Relaxed structures: P4mm BaTiO3(110) on I-42d CuGaSe2(110)

2 cells of BaTiO3(110) on 1 of CuGaSe2(110), with [1-11] along [1-11]; the film is strained by −1.8% and −2.0% in the plane and +1.7% along its normal. The learned potential PET-MAD placed the film on the substrate, for up to three pairs of terminations. DFT then relaxed up to 6 Å on each side of the interface, with the rest of the substrate held and the rest of the film rigid, and the same atoms of each slab alone.

The interface (14 Ba, 12 Cu, 12 Ga, 42 O, 24 Se and 14 Ti atoms), relaxed in r2SCAN+rVV10:
118
Lattice="6.7912 0 0 -2.1829 6.4309 0 0 0 57.6" pbc="T T F"
Se 3.39 2.473 7.087
Se -1.146 5.7 7.428
Ga 3.076 0.388 8.007
Cu 5.298 3.41 8.032
Cu 2.5 3.028 9.228
Ga 6.724 0.004 9.426
Se 0.098 2.423 9.441
Se 2.306 5.522 9.437
Se 3.437 2.401 11.372
Ga -1.067 3.226 11.396
Se -1.071 5.647 11.416
Cu 1.205 6.423 11.382
Cu 0 0 13.375
Se 0.021 2.399 13.39
Ga 2.304 3.215 13.375
Se 2.343 5.639 13.36
Se -1.07 5.615 15.338
Ga 3.396 0 15.353
Se 3.435 2.424 15.368
Cu -1.091 3.215 15.353
Ga 0 0 17.331
Se 0.039 2.424 17.316
Cu 2.304 3.215 17.331
Se 2.326 5.615 17.346
Cu 3.396 0 19.309
Se 3.417 2.399 19.294
Ga -1.091 3.215 19.309
Se -1.052 5.639 19.324
Cu 0 0 21.287
Se 0.021 2.399 21.302
Ga 2.304 3.215 21.287
Se 2.343 5.639 21.271
Se -1.07 5.615 23.249
Ga 3.396 0 23.265
Se 3.435 2.424 23.28
Cu -1.091 3.215 23.265
Se 0.048 2.422 25.207
Se 2.321 5.606 25.244
Cu 2.314 3.209 25.259
Ga 4.606 6.425 25.259
Se 3.436 2.362 27.202
Ga -1.09 3.22 27.189
Cu 1.195 6.386 27.2
Se -1.081 5.645 27.272
Se 0.044 2.408 29.149
Ga 2.324 3.31 29.12
Se 2.248 5.669 29.191
Cu 4.509 6.413 29.272
O 2.95 2.685 30.787
O -1.399 5.774 30.947
Ba 3.059 0.153 31.937
Ba 5.34 3.324 31.927
O 0.776 1.801 32.266
Ti 2.048 3.257 32.337
O 3.089 4.993 32.31
Ti 4.402 6.425 32.284
O 5.264 1.013 33.525
O 0.772 4.222 33.478
O 3.082 2.548 33.601
O -1.404 5.784 33.67
O 3.088 0.147 35.013
Ti 4.283 1.612 35.003
Ba 0.838 1.696 35.045
O 5.39 3.366 35.007
Ti -0.233 4.849 35.007
Ba 3.145 4.914 35.047
O 5.358 0.932 36.397
O 0.865 4.149 36.387
O 3.103 2.548 36.46
O -1.377 5.756 36.467
Ba 3.098 0.07 37.868
O 0.843 1.769 37.869
Ti 2.03 3.214 37.867
Ba 5.402 3.285 37.868
O 3.147 4.985 37.869
Ti 4.335 6.43 37.867
O 5.344 0.944 39.321
O 3.1 2.553 39.279
O 0.857 4.159 39.321
O -1.387 5.769 39.279
O 3.086 0.161 40.728
Ti 4.274 1.607 40.726
Ba 0.854 1.677 40.727
O 5.391 3.377 40.728
Ti -0.213 4.822 40.726
Ba 3.158 4.893 40.727
O 5.343 0.946 42.138
O 0.856 4.161 42.138
O 3.1 2.552 42.18
O -1.387 5.767 42.18
Ba 3.098 0.07 43.587
O 0.843 1.769 43.588
Ti 2.03 3.214 43.586
Ba 5.402 3.285 43.587
O 3.147 4.985 43.588
Ti 4.335 6.43 43.586
O 5.344 0.944 45.039
O 3.1 2.553 44.997
O 0.857 4.159 45.039
O -1.387 5.769 44.997
Ba 0.852 1.692 46.41
Ba 3.156 4.907 46.41
O 3.09 0.146 46.456
Ti 4.291 1.61 46.464
O 5.394 3.361 46.456
Ti -0.196 4.825 46.464
O 3.081 2.557 47.8
O -1.406 5.773 47.8
O 5.274 0.994 47.929
O 0.787 4.21 47.929
Ti 2.158 3.197 49.207
Ti 4.463 6.412 49.207
O 0.743 1.808 49.302
O 3.047 5.024 49.302
Ba 3.086 0.11 49.459
Ba 5.39 3.325 49.459
O 3.14 2.517 50.485
O -1.348 5.732 50.485

The strained slab of P4mm BaTiO3(110) alone (14 Ba, 42 O and 14 Ti atoms), relaxed in r2SCAN+rVV10:
70
Lattice="6.7912 0 0 -2.1829 6.4309 0 0 0 33.6" pbc="T T F"
O 3.14 2.498 7.054
O -1.347 5.714 7.053
Ba 3.08 0.104 8.094
Ba 5.384 3.32 8.095
O 0.734 1.792 8.228
O 3.038 5.007 8.228
Ti 2.16 3.2 8.314
Ti 4.464 6.415 8.314
O 5.263 0.984 9.601
O 0.776 4.2 9.601
O 3.071 2.556 9.733
O -1.416 5.772 9.733
O 3.077 0.139 11.072
Ti 4.288 1.613 11.071
Ba 0.843 1.692 11.106
O 5.381 3.354 11.072
Ti -0.199 4.829 11.071
Ba 3.147 4.908 11.106
O 5.35 0.928 12.471
O 3.099 2.541 12.547
O 0.863 4.144 12.471
O -1.388 5.756 12.547
Ba 3.094 0.064 13.94
O 0.839 1.764 13.941
Ti 2.027 3.209 13.939
Ba 5.398 3.28 13.94
O 3.143 4.979 13.941
Ti 4.331 6.424 13.939
O 5.34 0.939 15.393
O 3.096 2.548 15.351
O 0.853 4.154 15.393
O -1.391 5.763 15.351
O 3.083 0.156 16.801
Ti 4.271 1.601 16.799
Ba 0.851 1.672 16.8
O 5.387 3.372 16.801
Ti -0.217 4.817 16.799
Ba 3.155 4.888 16.8
O 5.34 0.94 18.21
O 0.853 4.156 18.21
O 3.097 2.546 18.252
O -1.39 5.762 18.252
Ba 3.094 0.064 19.659
O 0.839 1.764 19.66
Ti 2.027 3.209 19.658
Ba 5.398 3.28 19.659
O 3.143 4.979 19.66
Ti 4.331 6.424 19.658
O 5.34 0.939 21.112
O 3.096 2.548 21.07
O 0.853 4.154 21.112
O -1.391 5.763 21.07
O 3.087 0.14 22.529
Ti 4.287 1.604 22.537
Ba 0.848 1.686 22.483
O 5.391 3.356 22.529
Ti -0.2 4.82 22.537
Ba 3.152 4.902 22.483
O 3.078 2.552 23.872
O -1.409 5.768 23.872
O 5.27 0.989 24.002
O 0.783 4.204 24.002
Ti 2.155 3.192 25.279
Ti 4.459 6.407 25.279
O 0.74 1.803 25.375
O 3.044 5.018 25.375
Ba 3.082 0.104 25.532
Ba 5.386 3.32 25.532
O 3.136 2.511 26.557
O -1.351 5.727 26.557
